Relaxed structures: R-3m RbSmSe2(10-14) on P63mc BeO(11-20)

1 cell of RbSmSe2(10-14) on 2 of BeO(11-20), with [1-210] along [0001]; the film is strained by +1.8% and −0.2% in the plane and −0.1% along its normal. The learned potential PET-MAD placed the film on the substrate, for up to three pairs of terminations. DFT then relaxed up to 6 Å on each side of the interface, with the rest of the substrate held and the rest of the film rigid, and the same atoms of each slab alone.

The interface (48 Be, 48 O, 6 Rb, 12 Se and 6 Sm atoms), relaxed in r2SCAN+rVV10:
120
Lattice="4.3662 0 0 0 9.3139 0 0 0 46.08" pbc="T T F"
O 2.756 0.756 6.544
O 0.573 3.904 6.545
O 2.756 5.413 6.544
O 0.573 8.561 6.545
Be 4.259 0.61 6.725
Be 2.075 4.052 6.725
Be 4.259 5.266 6.725
Be 2.075 8.709 6.725
O 0.538 1.551 7.84
Be 2.186 1.57 7.809
Be 0.002 3.09 7.808
O 2.72 3.109 7.839
O 0.538 6.208 7.84
Be 2.186 6.227 7.809
Be 0.002 7.746 7.808
O 2.72 7.766 7.839
O 2.716 0.781 9.198
Be 4.362 0.772 9.213
O 0.533 3.877 9.198
Be 2.179 3.886 9.214
O 2.716 5.438 9.198
Be 4.362 5.429 9.213
O 0.533 8.534 9.198
Be 2.179 8.543 9.214
O 0.533 1.552 10.535
Be 2.183 1.552 10.535
Be 0 3.105 10.535
O 2.716 3.105 10.535
O 0.533 6.209 10.535
Be 2.183 6.209 10.535
Be 0 7.762 10.535
O 2.716 7.762 10.535
Be 0 0.776 11.88
O 2.716 0.776 11.88
O 0.533 3.881 11.88
Be 2.183 3.881 11.88
Be 0 5.433 11.88
O 2.716 5.433 11.88
O 0.533 8.538 11.88
Be 2.183 8.538 11.88
O 0.533 1.552 13.224
Be 2.183 1.552 13.224
Be 0 3.105 13.224
O 2.716 3.105 13.224
O 0.533 6.209 13.224
Be 2.183 6.209 13.224
Be 0 7.762 13.224
O 2.716 7.762 13.224
Be 0 0.776 14.568
O 2.716 0.776 14.568
O 0.533 3.881 14.568
Be 2.183 3.881 14.568
Be 0 5.433 14.568
O 2.716 5.433 14.568
O 0.533 8.538 14.568
Be 2.183 8.538 14.568
O 0.533 1.552 15.913
Be 2.183 1.552 15.913
Be 0 3.105 15.913
O 2.716 3.105 15.913
O 0.533 6.209 15.913
Be 2.183 6.209 15.913
Be 0 7.762 15.913
O 2.716 7.762 15.913
O 0.536 3.882 17.243
O 2.716 0.777 17.271
Be 4.365 0.78 17.271
Be 2.185 3.874 17.257
Be 0 5.435 17.253
O 2.718 5.43 17.252
O 0.536 8.543 17.252
Be 2.186 8.543 17.263
O 0.527 1.545 18.623
Be 2.182 1.54 18.638
O 2.718 3.094 18.588
Be 4.363 3.095 18.551
O 0.532 6.216 18.59
Be 2.183 6.21 18.579
O 2.719 7.766 18.599
Be 4.365 7.771 18.57
O 0.545 3.891 19.902
O 2.72 5.406 19.937
O 2.712 0.762 20.017
Be 4.357 0.773 20.038
Be 2.187 3.86 19.982
Be 4.366 5.412 19.963
O 0.54 8.547 19.964
Be 2.192 8.544 20.016
Be 4.237 2.961 20.945
Be 4.253 7.573 21.002
Be 2.085 6.303 21.085
O 2.767 3.067 21.235
O 0.568 6.221 21.236
O 2.765 7.666 21.238
Be 2.126 1.614 21.347
O 0.546 1.651 21.307
Se 2.324 0.589 23.628
Sm 0.082 2.441 23.965
Rb 0.079 7.092 23.992
Se 2.258 4.487 24.147
Se 0.093 2.387 26.838
Sm 2.273 4.409 27.041
Rb 2.278 9.03 26.998
Se 0.091 6.374 27.251
Se 2.276 4.425 29.993
Rb 0.092 1.667 30.18
Sm 0.092 6.321 30.178
Se 2.274 8.22 30.368
Se 0.093 6.393 33.139
Rb 2.275 3.634 33.326
Sm 2.275 8.289 33.324
Se 0.09 0.874 33.513
Se 2.275 8.235 36.222
Sm 0.091 0.822 36.419
Rb 0.091 5.566 36.436
Se 2.27 2.808 36.513
Se 0.09 0.913 39.282
Sm 2.271 2.901 39.253
Se 0.087 4.672 39.716
Rb 2.277 7.484 39.71

The strained slab of R-3m RbSmSe2(10-14) alone (6 Rb, 12 Se and 6 Sm atoms), relaxed in r2SCAN+rVV10:
24
Lattice="4.3662 0 0 0 9.3139 0 0 0 30.24" pbc="T T F"
Se 2.304 0.342 7.099
Rb 0.121 6.911 7.084
Sm 0.121 2.177 7.529
Se 2.304 4.204 7.482
Se 0.121 2.27 10.323
Sm 2.304 4.304 10.399
Rb 2.305 8.873 10.412
Se 0.121 6.245 10.579
Se 2.305 4.272 13.359
Rb 0.12 1.513 13.546
Sm 0.12 6.168 13.544
Se 2.302 8.066 13.734
Se 0.122 6.239 16.505
Rb 2.303 3.481 16.692
Sm 2.303 8.135 16.69
Se 0.119 0.72 16.879
Se 2.303 8.082 19.588
Sm 0.119 0.668 19.785
Rb 0.12 5.413 19.802
Se 2.299 2.655 19.88
Se 0.118 0.759 22.648
Sm 2.299 2.748 22.619
Se 0.116 4.518 23.082
Rb 2.305 7.331 23.076
